Relaxed structures: Nb2Au

In Nb2Au, a fraction x of the Nb atoms was replaced by Ta. Every composition used one cell of 12 atoms with 8 of these sites, and the atoms and the lattice relaxed.

Nb2Au (P4/nmm), relaxed in r2SCAN:
{"group": "P4/nmm", "origin": 2, "cell": {"a": 3.373, "c": 9.392}, "sites": [["Au", "2c", 0.25, 0.25, 0.4156], ["Nb", "2c", 0.25, 0.25, 0.0847], ["Nb", "2c", 0.25, 0.25, 0.744]]}

Nb2Au (P4/nmm), relaxed in PBEsol:
{"group": "P4/nmm", "origin": 2, "cell": {"a": 3.346, "c": 9.309}, "sites": [["Au", "2c", 0.25, 0.25, 0.5837], ["Nb", "2c", 0.25, 0.25, 0.2563], ["Nb", "2c", 0.25, 0.25, 0.9154]]}

Nb2Au (P4/nmm), relaxed in HSE06:
{"group": "P4/nmm", "origin": 2, "cell": {"a": 3.359, "c": 9.386}, "sites": [["Au", "2c", 0.25, 0.25, 0.4155], ["Nb", "2c", 0.25, 0.25, 0.0843], ["Nb", "2c", 0.25, 0.25, 0.7456]]}

TaNb3Au2 (Imma), relaxed in PBEsol:
{"group": "Imma", "cell": {"a": 4.726, "b": 4.727, "c": 18.639}, "sites": [["Au", "4e", 0, 0.25, 0.4579], ["Au", "4e", 0, 0.25, 0.9582], ["Nb", "4e", 0, 0.25, 0.2922], ["Nb", "4e", 0, 0.25, 0.6223], ["Nb", "4e", 0, 0.25, 0.7925], ["Ta", "4e", 0, 0.25, 0.1216]]}

TaNb3Au2 (Imma), relaxed in HSE06:
{"group": "Imma", "cell": {"a": 4.745, "b": 4.746, "c": 18.802}, "sites": [["Au", "4e", 0, 0.25, 0.0421], ["Au", "4e", 0, 0.25, 0.5425], ["Nb", "4e", 0, 0.25, 0.2077], ["Nb", "4e", 0, 0.25, 0.3769], ["Nb", "4e", 0, 0.25, 0.7081], ["Ta", "4e", 0, 0.25, 0.8776]]}

TaNbAu (P4/nmm), relaxed in PBEsol:
{"group": "P4/nmm", "origin": 2, "cell": {"a": 3.339, "c": 9.329}, "sites": [["Au", "2c", 0.25, 0.25, 0.5841], ["Nb", "2c", 0.25, 0.25, 0.9154], ["Ta", "2c", 0.25, 0.25, 0.2559]]}

TaNbAu (P4/nmm), relaxed in HSE06:
{"group": "P4/nmm", "origin": 2, "cell": {"a": 3.353, "c": 9.416}, "sites": [["Au", "2c", 0.25, 0.25, 0.4154], ["Nb", "2c", 0.25, 0.25, 0.0842], ["Ta", "2c", 0.25, 0.25, 0.7454]]}

Ta7NbAu4 (I4mm), relaxed in PBEsol:
{"group": "I4mm", "cell": {"a": 4.723, "c": 18.662}, "sites": [["Au", "2a", 0, 0, 0.0421], ["Au", "2a", 0, 0, 0.542], ["Au", "4b", 0, 0.5, 0.4581], ["Nb", "2a", 0, 0, 0.2071], ["Ta", "2a", 0, 0, 0.3789], ["Ta", "2a", 0, 0, 0.7077], ["Ta", "2a", 0, 0, 0.8778], ["Ta", "4b", 0, 0.5, 0.122], ["Ta", "4b", 0, 0.5, 0.2921]]}

Ta7NbAu4 (I4mm), relaxed in HSE06:
{"group": "I4mm", "cell": {"a": 4.748, "c": 18.817}, "sites": [["Au", "2a", 0, 0, 0.0422], ["Au", "2a", 0, 0, 0.5421], ["Au", "4b", 0, 0.5, 0.458], ["Nb", "2a", 0, 0, 0.2067], ["Ta", "2a", 0, 0, 0.3786], ["Ta", "2a", 0, 0, 0.7074], ["Ta", "2a", 0, 0, 0.8772], ["Ta", "4b", 0, 0.5, 0.1227], ["Ta", "4b", 0, 0.5, 0.2922]]}

Ta2Au (P4/nmm), relaxed in r2SCAN:
{"group": "P4/nmm", "origin": 2, "cell": {"a": 3.361, "c": 9.389}, "sites": [["Au", "2c", 0.25, 0.25, 0.5845], ["Ta", "2c", 0.25, 0.25, 0.256], ["Ta", "2c", 0.25, 0.25, 0.9148]]}

Ta2Au (P4/nmm), relaxed in PBEsol:
{"group": "P4/nmm", "origin": 2, "cell": {"a": 3.34, "c": 9.327}, "sites": [["Au", "2c", 0.25, 0.25, 0.5839], ["Ta", "2c", 0.25, 0.25, 0.2564], ["Ta", "2c", 0.25, 0.25, 0.9151]]}

Ta2Au (P4/nmm), relaxed in HSE06:
{"group": "P4/nmm", "origin": 2, "cell": {"a": 3.356, "c": 9.415}, "sites": [["Au", "2c", 0.25, 0.25, 0.584], ["Ta", "2c", 0.25, 0.25, 0.2554], ["Ta", "2c", 0.25, 0.25, 0.9145]]}
